Relaxed structures from a DFT study of Si2H6 adsorbed on Ru(0001) precovered with 2.5 acac per nm²

They can include metastable forms and reference structures, such as a clean host or a free molecule. Learned potentials proposed many of the starting structures, and made any amorphous part.

A slab (C20H34O8Ru100Si2), relaxed in rev-vdW-DF2 with the first 50 atoms held:
164
Lattice="13.5531 0 0 -6.7765 11.7373 0 0 0 25" pbc="T T F"
Ru 0 1.565 6
Ru 2.711 1.565 6
Ru 5.421 1.565 6
Ru 8.132 1.565 6
Ru 10.842 1.565 6
Ru -1.355 3.912 6
Ru 1.355 3.912 6
Ru 4.066 3.912 6
Ru 6.777 3.912 6
Ru 9.487 3.912 6
Ru -2.711 6.26 6
Ru 0 6.26 6
Ru 2.711 6.26 6
Ru 5.421 6.26 6
Ru 8.132 6.26 6
Ru -4.066 8.607 6
Ru -1.355 8.607 6
Ru 1.355 8.607 6
Ru 4.066 8.607 6
Ru 6.776 8.607 6
Ru -5.421 10.955 6
Ru -2.711 10.955 6
Ru 0 10.955 6
Ru 2.711 10.955 6
Ru 5.421 10.955 6
Ru 1.355 0.782 8.138
Ru 4.066 0.782 8.138
Ru 6.777 0.782 8.138
Ru 9.487 0.782 8.138
Ru 12.198 0.782 8.138
Ru 0 3.13 8.138
Ru 2.711 3.13 8.138
Ru 5.421 3.13 8.138
Ru 8.132 3.13 8.138
Ru 10.843 3.13 8.138
Ru -1.355 5.477 8.138
Ru 1.355 5.477 8.138
Ru 4.066 5.477 8.138
Ru 6.777 5.477 8.138
Ru 9.487 5.477 8.138
Ru -2.711 7.825 8.138
Ru 0 7.825 8.138
Ru 2.711 7.825 8.138
Ru 5.421 7.825 8.138
Ru 8.132 7.825 8.138
Ru -4.066 10.172 8.138
Ru -1.355 10.172 8.138
Ru 1.355 10.172 8.138
Ru 4.066 10.172 8.138
Ru 6.777 10.172 8.138
Ru 9.492 3.928 10.245
Ru -2.717 6.259 10.247
Ru 10.838 1.55 10.269
Ru 0 1.567 10.284
Ru 2.716 1.557 10.303
Ru 5.418 1.567 10.296
Ru 8.13 1.558 10.268
Ru -1.351 3.913 10.278
Ru 1.363 3.913 10.266
Ru 4.059 3.909 10.3
Ru 6.764 3.924 10.284
Ru 0.009 6.259 10.272
Ru 2.718 6.266 10.295
Ru 5.413 6.251 10.282
Ru 8.131 6.255 10.271
Ru -4.072 8.609 10.256
Ru -1.35 8.611 10.258
Ru 1.357 8.609 10.267
Ru 4.058 8.602 10.289
Ru 6.763 8.607 10.27
Ru -5.433 10.954 10.275
Ru -2.71 10.963 10.263
Ru -0.001 10.968 10.267
Ru 2.709 10.951 10.265
Ru 5.428 10.957 10.264
Ru 9.485 0.765 12.299
Ru 8.107 3.106 12.335
Ru 10.88 3.08 12.345
Ru 1.344 5.477 12.314
Ru 0.006 7.806 12.317
Ru 5.442 7.82 12.334
Ru 8.15 7.86 12.3
Ru -4.086 10.127 12.31
Ru 6.804 10.123 12.301
Ru -1.356 10.163 12.304
Ru 1.343 10.173 12.318
Ru 4.081 10.186 12.335
Ru 1.373 0.729 12.383
Ru 4.096 0.734 12.384
Ru 6.794 0.779 12.362
Ru 12.188 0.768 12.352
Ru 2.682 3.124 12.359
Ru 5.413 3.12 12.366
Ru 0.015 3.155 12.372
Ru -1.283 5.466 12.385
Ru 4.039 5.487 12.361
Ru 6.789 5.495 12.401
Ru 9.466 5.503 12.437
Ru 2.671 7.828 12.438
Ru -2.695 7.892 12.391
H -2.697 9.351 13.443
H 8.071 2.904 14.029
H 2.051 0.293 14.077
H 5.088 2.544 14.142
H 10.849 2.838 14.054
Si 9.486 3.884 14.117
H -1.17 5.413 14.091
Si -2.687 6.362 14.124
O 1.341 9.947 14.338
O 7.197 0.832 14.412
O 12.383 0.825 14.4
C 0.021 1.385 14.377
O 4.182 5.426 14.409
O 5.762 7.829 14.409
O 4.181 10.141 14.435
O 4.256 0.473 14.506
O 2.474 3.061 14.467
C 5.347 4.823 14.464
C 1.542 8.647 14.485
C 0.097 2.842 14.567
C 6.575 5.577 14.645
C 2.899 8.129 14.59
C 1.164 0.518 14.803
C 6.645 6.991 14.832
H -0.563 8.205 14.78
C 5.373 3.381 14.886
C 1.339 3.466 14.908
H -0.796 3.266 15.032
H 7.378 5.025 15.135
H 2.983 7.162 15.095
H 8.309 8.325 15.069
C 3.823 9.147 15.102
H -6 11.279 15.116
H 0.544 6.843 15.195
C 0.421 7.928 15.198
H 6.336 3.079 15.307
H -3.832 10.09 15.277
C 7.069 0.27 15.546
C -2.153 11.416 15.45
H 1.762 1.007 15.587
H 4.543 3.215 15.59
H 9.445 3.874 15.624
H -2.638 6.423 15.631
H 2.134 5.276 15.748
C 7.753 7.577 15.664
H 9.189 0.151 15.855
C 1.374 4.518 15.98
H 8.451 6.82 16.043
C -0.874 11.372 16.016
C -3.213 10.532 16.073
H 0.387 4.965 16.154
H 0.426 8.293 16.245
C 8.283 0.366 16.44
H 7.299 8.117 16.512
C 4.191 9.103 16.557
H -2.769 9.723 16.669
H -3.874 11.123 16.728
H 8.367 1.399 16.82
H 5.014 9.799 16.761
H 1.687 4.018 16.915
H 4.461 8.079 16.853
H -0.768 10.787 16.93
H 3.313 9.401 17.157
H 1.441 11.426 17.302

A slab (C20H34O8Ru100Si2), relaxed in rev-vdW-DF2 with the first 50 atoms held:
164
Lattice="13.5531 0 0 -6.7765 11.7373 0 0 0 25" pbc="T T F"
Ru 0 1.565 6
Ru 2.711 1.565 6
Ru 5.421 1.565 6
Ru 8.132 1.565 6
Ru 10.842 1.565 6
Ru -1.355 3.912 6
Ru 1.355 3.912 6
Ru 4.066 3.912 6
Ru 6.777 3.912 6
Ru 9.487 3.912 6
Ru -2.711 6.26 6
Ru 0 6.26 6
Ru 2.711 6.26 6
Ru 5.421 6.26 6
Ru 8.132 6.26 6
Ru -4.066 8.607 6
Ru -1.355 8.607 6
Ru 1.355 8.607 6
Ru 4.066 8.607 6
Ru 6.776 8.607 6
Ru -5.421 10.955 6
Ru -2.711 10.955 6
Ru 0 10.955 6
Ru 2.711 10.955 6
Ru 5.421 10.955 6
Ru 1.355 0.782 8.138
Ru 4.066 0.782 8.138
Ru 6.777 0.782 8.138
Ru 9.487 0.782 8.138
Ru 12.198 0.782 8.138
Ru 0 3.13 8.138
Ru 2.711 3.13 8.138
Ru 5.421 3.13 8.138
Ru 8.132 3.13 8.138
Ru 10.843 3.13 8.138
Ru -1.355 5.477 8.138
Ru 1.355 5.477 8.138
Ru 4.066 5.477 8.138
Ru 6.777 5.477 8.138
Ru 9.487 5.477 8.138
Ru -2.711 7.825 8.138
Ru 0 7.825 8.138
Ru 2.711 7.825 8.138
Ru 5.421 7.825 8.138
Ru 8.132 7.825 8.138
Ru -4.066 10.172 8.138
Ru -1.355 10.172 8.138
Ru 1.355 10.172 8.138
Ru 4.066 10.172 8.138
Ru 6.777 10.172 8.138
Ru 2.717 1.568 10.243
Ru 2.722 10.959 10.246
Ru 0.003 1.558 10.286
Ru 5.417 1.559 10.278
Ru 8.121 1.565 10.27
Ru 10.857 1.564 10.295
Ru -1.374 3.912 10.268
Ru 1.369 3.907 10.267
Ru 4.062 3.909 10.285
Ru 6.774 3.917 10.28
Ru 9.484 3.909 10.28
Ru 5.417 6.245 10.291
Ru -2.718 6.25 10.258
Ru 0.001 6.286 10.271
Ru 2.716 6.26 10.3
Ru 8.117 6.267 10.28
Ru -4.079 8.604 10.262
Ru -1.345 8.604 10.252
Ru 1.351 8.606 10.286
Ru 4.062 8.613 10.253
Ru 6.785 8.6 10.277
Ru -5.427 10.959 10.268
Ru -2.715 10.956 10.266
Ru -0.006 10.963 10.269
Ru 5.421 10.963 10.275
Ru 6.736 0.762 12.316
Ru 2.7 3.101 12.322
Ru 5.42 3.105 12.335
Ru 8.145 3.129 12.344
Ru -0.005 3.167 12.276
Ru -1.349 5.487 12.3
Ru 1.319 5.464 12.325
Ru 9.495 5.473 12.295
Ru -2.77 7.812 12.332
Ru -4.076 10.161 12.307
Ru 6.801 10.167 12.304
Ru 1.343 0.779 12.416
Ru 4.063 0.764 12.362
Ru 12.261 0.78 12.396
Ru 9.475 0.86 12.376
Ru 10.865 3.163 12.37
Ru 4.04 5.438 12.377
Ru 6.774 5.462 12.421
Ru 2.653 7.783 12.39
Ru 5.481 7.798 12.372
Ru 8.16 7.819 12.396
Ru -0.046 7.867 12.406
Ru -1.333 10.175 12.364
Ru 1.315 10.177 12.365
Ru 4.114 10.204 12.413
H 9.603 1.083 14.04
O 0.014 4.83 14.006
H 5.729 7.841 14.049
H 2.532 7.649 14.071
Si 4.106 8.607 14.103
H 1.233 10.188 14.071
Si 2.751 11.037 14.118
H 8.538 2.646 14.231
C -2.805 9.028 14.159
C 1.592 1.811 14.325
H -3.477 9.931 14.291
C 0.62 0.615 14.418
O 12.864 0.918 14.391
O 5.717 3.123 14.366
O 11.16 3.311 14.444
C 6.732 3.975 14.402
O 8.68 7.823 14.392
O -0.516 8.242 14.367
C -1.363 9.311 14.433
O 3.816 0.936 14.484
O 4.118 5.46 14.539
C -3.531 7.798 14.478
C 6.506 5.408 14.594
H 1.043 2.702 14.659
C 2.907 1.693 14.942
C 8.028 3.409 14.904
H 7.33 5.943 15.08
H 7.215 10.303 15.095
H 8.765 4.174 15.167
C 5.191 5.679 15.156
H -3.279 5.773 15.185
C 0.024 4.842 15.325
C -5.839 11.239 15.396
H 2.025 5.571 15.52
C -2.978 6.797 15.457
H -1.885 6.843 15.5
H -4.762 11.044 15.483
H -1.693 11.148 15.546
C 11.651 3.238 15.61
H 4.094 8.593 15.601
C -1.084 10.236 15.601
H -0.023 10.517 15.635
H 2.74 11.072 15.618
H 0.758 6.793 15.693
H 7.787 2.772 15.776
H 3.26 3.516 15.973
C 1.027 5.753 15.951
C -0.82 4.039 16.078
H 11.257 1.251 16.227
C 3.183 2.442 16.213
H -6.233 11.527 16.389
H -3.395 7.023 16.457
H -1.324 9.7 16.54
H 4.136 2.114 16.645
C 11.016 2.268 16.576
H 9.922 2.371 16.573
C 5.123 6.094 16.6
H 5.82 6.925 16.787
H 2.356 2.318 16.93
H 4.104 6.385 16.884
H 1.057 5.64 17.043
H -0.645 4.037 17.154
H 5.453 5.249 17.229
H 11.391 2.392 17.599

A slab (C20H34O8Ru100Si2), relaxed in rev-vdW-DF2 with the first 50 atoms held:
164
Lattice="13.5531 0 0 -6.7765 11.7373 0 0 0 25" pbc="T T F"
Ru 0 1.565 6
Ru 2.711 1.565 6
Ru 5.421 1.565 6
Ru 8.132 1.565 6
Ru 10.842 1.565 6
Ru -1.355 3.912 6
Ru 1.355 3.912 6
Ru 4.066 3.912 6
Ru 6.777 3.912 6
Ru 9.487 3.912 6
Ru -2.711 6.26 6
Ru 0 6.26 6
Ru 2.711 6.26 6
Ru 5.421 6.26 6
Ru 8.132 6.26 6
Ru -4.066 8.607 6
Ru -1.355 8.607 6
Ru 1.355 8.607 6
Ru 4.066 8.607 6
Ru 6.776 8.607 6
Ru -5.421 10.955 6
Ru -2.711 10.955 6
Ru 0 10.955 6
Ru 2.711 10.955 6
Ru 5.421 10.955 6
Ru 1.355 0.782 8.138
Ru 4.066 0.782 8.138
Ru 6.777 0.782 8.138
Ru 9.487 0.782 8.138
Ru 12.198 0.782 8.138
Ru 0 3.13 8.138
Ru 2.711 3.13 8.138
Ru 5.421 3.13 8.138
Ru 8.132 3.13 8.138
Ru 10.843 3.13 8.138
Ru -1.355 5.477 8.138
Ru 1.355 5.477 8.138
Ru 4.066 5.477 8.138
Ru 6.777 5.477 8.138
Ru 9.487 5.477 8.138
Ru -2.711 7.825 8.138
Ru 0 7.825 8.138
Ru 2.711 7.825 8.138
Ru 5.421 7.825 8.138
Ru 8.132 7.825 8.138
Ru -4.066 10.172 8.138
Ru -1.355 10.172 8.138
Ru 1.355 10.172 8.138
Ru 4.066 10.172 8.138
Ru 6.777 10.172 8.138
Ru 9.493 3.927 10.24
Ru -2.71 6.252 10.243
Ru 8.146 1.546 10.273
Ru -0.002 1.564 10.281
Ru 2.716 1.557 10.271
Ru 5.426 1.559 10.278
Ru 10.836 1.552 10.291
Ru -1.348 3.914 10.268
Ru 1.353 3.911 10.274
Ru 4.067 3.903 10.27
Ru 6.769 3.921 10.251
Ru 0.004 6.266 10.267
Ru 2.718 6.255 10.293
Ru 5.405 6.257 10.262
Ru 8.141 6.259 10.255
Ru -4.081 8.609 10.31
Ru -1.348 8.604 10.255
Ru 1.354 8.602 10.276
Ru 4.049 8.6 10.285
Ru 6.772 8.6 10.27
Ru -2.725 10.949 10.272
Ru 2.715 10.947 10.28
Ru -5.414 10.956 10.281
Ru 0 10.958 10.267
Ru 5.42 10.959 10.289
Ru 1.383 0.809 12.346
Ru 4.093 0.778 12.339
Ru 6.782 0.773 12.3
Ru 0.043 3.141 12.316
Ru 2.67 3.149 12.312
Ru 5.425 3.125 12.348
Ru 8.067 3.085 12.346
Ru 10.893 3.104 12.348
Ru 1.365 5.442 12.323
Ru 6.766 5.48 12.337
Ru 0.019 7.808 12.327
Ru 5.468 7.807 12.32
Ru 8.079 7.817 12.344
Ru 4.069 10.15 12.341
Ru -1.347 10.162 12.284
Ru 1.321 10.171 12.33
Ru 6.784 10.152 12.328
Ru 9.5 0.759 12.377
Ru 12.207 0.807 12.362
Ru -1.256 5.444 12.417
Ru 4.062 5.44 12.408
Ru 9.451 5.498 12.417
Ru 2.681 7.805 12.421
Ru -2.678 7.889 12.379
Ru -4.05 10.165 12.438
H 7.887 2.856 14.005
H 10.934 3.032 14.049
H -2.475 8.111 14.032
Si 9.401 3.877 14.09
H -1.122 5.383 14.107
Si -2.718 6.307 14.105
O 6.282 7.409 14.178
H 6.324 10.344 14.235
O 4.44 0.512 14.406
O 1.562 0.585 14.372
O 9.28 0.633 14.428
O 12.194 0.832 14.391
O 5.357 3.216 14.399
C 6.231 6.017 14.375
O 1.138 9.89 14.379
C -5.086 11.005 14.423
C 4.815 5.545 14.482
C 1.373 8.608 14.537
O 4.12 10.023 14.453
C 4.48 4.167 14.621
C 2.743 8.08 14.59
C -3.799 10.376 14.66
H 2.76 2.85 14.846
C 7.256 10.23 14.875
H 4.16 6.22 15.036
H 7.448 9.166 15.048
C -2.64 11.165 14.992
H 2.732 7.136 15.143
H -0.671 8.092 15.072
C 3.739 9.018 15.096
H -3.856 9.405 15.155
C 3.219 3.734 15.33
H 0.505 6.754 15.301
H -0.265 3.081 15.388
H 2.475 4.538 15.401
C 0.357 7.839 15.36
C 11.976 1.418 15.504
H 8.103 6.026 15.476
C 9.52 0.895 15.647
H 9.407 3.86 15.583
C 7.08 5.635 15.572
H -2.717 6.346 15.609
H 7.103 4.545 15.703
H -0.724 10.553 15.698
H 6.87 10.709 15.794
H 7.47 1.325 16.12
H 0.477 1.655 16.107
C -0.454 2.239 16.082
C -1.732 10.735 16.108
C 10.754 1.32 16.188
H 3.507 3.405 16.346
H 5.177 8.142 16.379
H 0.496 8.16 16.412
H 6.629 6.076 16.484
C 4.31 8.819 16.471
C 8.322 0.783 16.561
H -2.095 9.836 16.623
H 1.254 11.459 16.619
H -1.645 11.564 16.828
H 4.662 9.781 16.868
H -0.697 2.64 17.075
H 10.73 1.694 17.213
H 3.585 8.359 17.157
H 8.526 1.159 17.572
